Relaxed point defects in TiB4H16Si6F24 (R3)

Each is one defect in a periodic cell, named by the atoms that it adds and removes. Nearby atoms may have rearranged, and its site needn't be the most stable one. Unless it was free, the lattice is the bulk crystal's, which may come from another functional.

One B vacancy (B7F48H32Si12Ti2, net moment 1 μB), relaxed in r2SCAN+rVV10:
101
Lattice="6.8004 3.9262 -8.1536 -6.8004 3.9262 -8.1536 0 0 24.4609" pbc="T T T"
H 0.73 7.397 -13.289
F -2.032 6.559 -12.237
F 2.185 5.739 -11.414
F -0.143 5.925 -10.363
H -4.695 4.934 -8.769
F 1.947 6.039 -8.559
Ti -6.468 4.058 -8.416
F -1.975 4.912 -8.406
Si -2.004 6.41 -7.96
F -0.631 6.795 -7.325
H -5.177 4.023 -6.876
B -6.219 3.687 -6.296
H 1.578 5.061 -6.117
F 4.085 4.485 -5.668
F -1.214 4.488 -5.559
Si -1.671 2.993 -5.519
H 1.319 5.447 -5.538
Si 4.253 4.11 -4.162
F -3.634 4.914 -4.12
F -1.832 2.514 -4.046
H -0.245 6.18 -3.74
F 2.893 4.24 -3.417
F -5.655 4.432 -2.653
B 0.121 6.506 -2.575
H -0.825 7.217 -2.17
H 0.383 5.573 -1.889
H 0.54 1.551 -1.668
F -3.208 3.812 -1.33
H 1.881 2.971 -1.123
F 4.522 3.41 -1.035
B 1.338 1.962 -0.812
H -1.311 1.298 -0.09
Si -4.111 3.457 -0.105
F -5.171 4.579 0.124
H 0.671 2.047 0.228
F -0.538 4.325 0.416
F 1.821 5.286 0.677
F -0.226 6.761 1.075
F -3.237 3.281 1.173
Si 0.359 5.317 1.221
F 3.665 2.668 1.255
H -0.22 0.671 1.616
F 0.357 4.893 2.723
H -5.879 4.134 2.924
H 4.944 4.607 2.872
F -2.286 5.496 2.896
H -3.376 3.219 3.672
H 3.072 4.668 3.694
F 1.081 2.424 3.808
B 4.224 4.447 3.871
H 4.494 3.299 4.246
Ti 6.315 4.155 4.245
Si -2.006 6.32 4.195
H -3.459 3.117 4.405
F -1.485 1.119 4.648
Si 1.973 1.637 4.81
F -1.57 5.338 5.329
H -5.76 3.384 5.393
F 2.53 2.597 5.91
H 1.605 5.461 6.104
F -0.285 2.88 6.588
F -2.834 2.696 6.784
F -4.026 5.43 6.76
B 1.162 6.35 6.756
H 0.112 6.072 7.353
Si -1.504 2.948 7.561
F 4.106 4.698 7.646
F -1.556 4.358 8.231
F 3.901 2.254 8.348
F 1.886 3.824 8.582
F -1.347 1.852 8.663
Si 3.44 3.714 8.653
F -4.622 4.33 8.947
H 0.165 6.628 9.386
F 3.898 4.085 10.106
H 1.862 2.019 10.855
F -2.559 3.962 10.894
H -0.148 1.849 11.177
B 0.99 1.428 11.399
F -4.88 3.112 11.519
Si -3.812 4.217 11.785
F 0.216 4.498 12.022
F 5.935 3.427 12.089
H 1.081 1.408 12.647
F 3.503 3.156 12.773
H -2.039 1.258 12.912
F -3.388 4.176 13.289
Si 0.859 4.983 13.357
H -5.924 3.432 14.242
F 1.129 3.741 14.268
H 5.742 4.14 14.605
H 3.868 4.35 15.348
B 5.021 4.251 15.609
F 0.336 1.405 15.65
H -4.877 2.853 15.794
Si 1.807 1.582 16.135
H 5.295 3.267 16.311
F 1.986 2.929 16.895
F -0.586 2.116 18.238
F -3.02 2.874 18.164
F 2.341 1.681 19.625
